Relaxed structures from a DFT study of C on Al's site in YAl3N4 (Cm)

They can include metastable forms and reference structures, such as a clean host or a free molecule. Learned potentials proposed many of the starting structures, and made any amorphous part.

A periodic cell (Al26CN36Y9, atomic moments summing to 0.5 μB), relaxed in r2SCAN:
72
Lattice="0 -9.8123 0 9.1326 0 5.0285 -8.6343 -4.9061 5.0669" pbc="T T T"
N 0.155 -8.087 1.192
N 0.133 -4.879 1.336
N 0.205 -1.61 1.279
Al 1.896 -8.108 1.872
Al 1.933 -1.499 1.922
Al 1.835 -4.906 2.091
Al -1.309 -8.056 2.343
Al -1.349 -4.886 2.444
Al -1.211 -1.669 2.436
N -0.798 -9.701 3.342
N -1.306 -6.513 3.443
N 4.604 -8.191 3.472
N 4.682 -4.919 3.463
N -1.093 -3.248 3.498
N 4.612 -1.645 3.485
N 1.482 -10.449 3.611
C 0.553 -9.498 3.609
N 1.047 -8.179 3.735
N -4.62 -6.556 3.941
N -4.467 -9.811 4.022
N 7.081 -6.606 4.016
N 1.266 -5.103 3.963
N -4.56 -3.276 3.958
N 7.119 -3.244 4.034
N 7.136 -0.032 3.983
Al -5.471 -4.902 4.412
Al -5.413 -11.442 4.509
Al -5.445 -8.205 4.509
Al 6.23 -8.214 4.518
Al 0.272 -6.593 4.478
Al 6.274 -4.915 4.51
Al 6.242 -1.636 4.537
Al 0.421 -3.515 4.627
Y -2.421 -9.834 4.991
Y 2.969 -8.327 4.963
Y 2.936 -1.686 4.963
Y -2.757 -6.582 5.098
Y 3.196 -4.946 5.071
Y -2.669 -3.301 5.073
N 3.362 -6.686 6.311
N -2.577 -11.439 6.388
N 3.348 -9.902 6.38
N -2.578 -8.269 6.411
N -2.585 -4.938 6.436
N -5.751 -4.829 6.358
N 3.397 -3.266 6.376
N -5.779 -11.403 6.515
N 6.053 -8.222 6.547
N 0.082 -6.624 6.542
N 6.011 -4.912 6.524
N -5.807 -8.138 6.568
N 0.08 -3.343 6.625
N 6.117 -1.619 6.609
N 0.069 -9.873 7.071
Al 5.046 -9.84 7.136
Al 5.052 -6.596 7.113
Al 5.078 -3.248 7.128
Al -0.918 -11.474 7.248
Al -0.9 -4.976 7.197
Al -0.901 -8.255 7.257
Al -4.044 -11.44 7.535
Al -4.057 -8.207 7.549
Al 1.936 -6.618 7.498
Al -4.08 -4.907 7.535
Al 1.945 -3.294 7.522
Al 1.898 -9.866 7.58
N 2.042 -4.96 8.436
N 2.129 -11.51 8.54
N 2.102 -8.213 8.534
Y 0.475 -11.344 9.958
Y 0.505 -8.169 10.039
Y 0.491 -4.875 10.006
